Relaxed point defects in Hf4ZrN5 (I4/m)

Each is one defect in a periodic cell, named by the atoms that it adds and removes. Nearby atoms may have rearranged, and its site needn't be the most stable one. Unless it was free, the lattice is the bulk crystal's, which may come from another functional.

Nb in place of one Zr atom (Hf32N40NbZr7), relaxed in PBEsol:
80
Lattice="-7.1368 7.1368 0 7.1368 0 9.0156 14.2736 14.2736 18.0312" pbc="T T T"
Nb 0 0 0
N -3.568 3.568 0
Hf -5.01 7.86 2.237
N -1.393 4.286 2.253
Hf 1.426 2.841 4.509
N 3.568 3.568 4.508
N 0.721 4.964 4.517
N -2.173 6.416 4.517
Hf -2.841 8.563 4.506
N 4.294 1.392 6.763
Zr 3.568 3.568 6.764
Hf 0.723 5.01 6.778
N 2.843 5.745 6.763
N 0 7.137 6.756
Hf 2.127 7.86 6.778
Hf -0.723 9.264 6.778
N -1.393 11.423 6.763
N 6.417 2.173 9.016
Hf 5.712 4.301 9.016
Hf 2.827 5.717 9.016
N 4.955 6.41 9.016
Zr 7.137 7.137 9.016
N 2.173 7.857 9.016
Hf 4.301 8.562 9.016
Hf 1.42 9.964 9.016
N 3.568 10.705 9.016
N 0.727 12.092 9.016
N 8.529 2.843 11.268
Hf 7.863 4.991 11.272
Hf 4.991 6.411 11.272
N 7.137 7.137 11.268
N 4.286 8.529 11.268
Hf 6.411 9.283 11.272
Zr 3.568 10.705 11.267
N 5.745 11.431 11.268
N 2.851 12.881 11.268
Hf 2.146 15 11.272
Hf 9.978 5.711 13.522
Zr 7.137 7.137 13.51
N 9.31 7.858 13.532
N 6.416 9.31 13.532
Hf 8.563 9.978 13.522
N 10.705 10.705 13.523
Hf 5.711 11.433 13.525
N 7.858 12.101 13.514
N 4.964 13.553 13.514
Zr 7.137 14.274 13.537
Hf 4.296 15.7 13.525
Hf 12.128 6.411 15.775
N 11.423 8.529 15.778
N 8.529 9.98 15.779
Zr 10.705 10.705 15.779
Hf 7.863 12.128 15.775
N 9.988 12.881 15.778
N 7.137 14.274 15.779
Hf 9.283 15 15.775
Hf 6.411 16.42 15.775
N 5.745 18.568 15.779
N 13.547 9.319 18.031
Hf 12.854 11.446 18.031
Hf 9.972 12.849 18.031
N 12.101 13.554 18.031
N 9.319 15.001 18.031
Hf 11.446 15.694 18.031
Hf 8.562 17.109 18.031
N 7.857 19.238 18.031
N 15.666 9.988 20.284
Hf 14.997 12.147 20.268
Hf 12.147 13.55 20.268
N 14.274 14.274 20.29
N 11.431 15.666 20.284
Hf 13.55 16.401 20.268
Zr 10.705 17.842 20.283
N 9.98 20.018 20.284
Hf 17.115 12.848 22.54
N 16.447 14.995 22.53
N 13.553 16.447 22.53
Hf 12.848 18.569 22.538
Hf 19.284 13.55 24.81
N 15.666 17.125 24.794
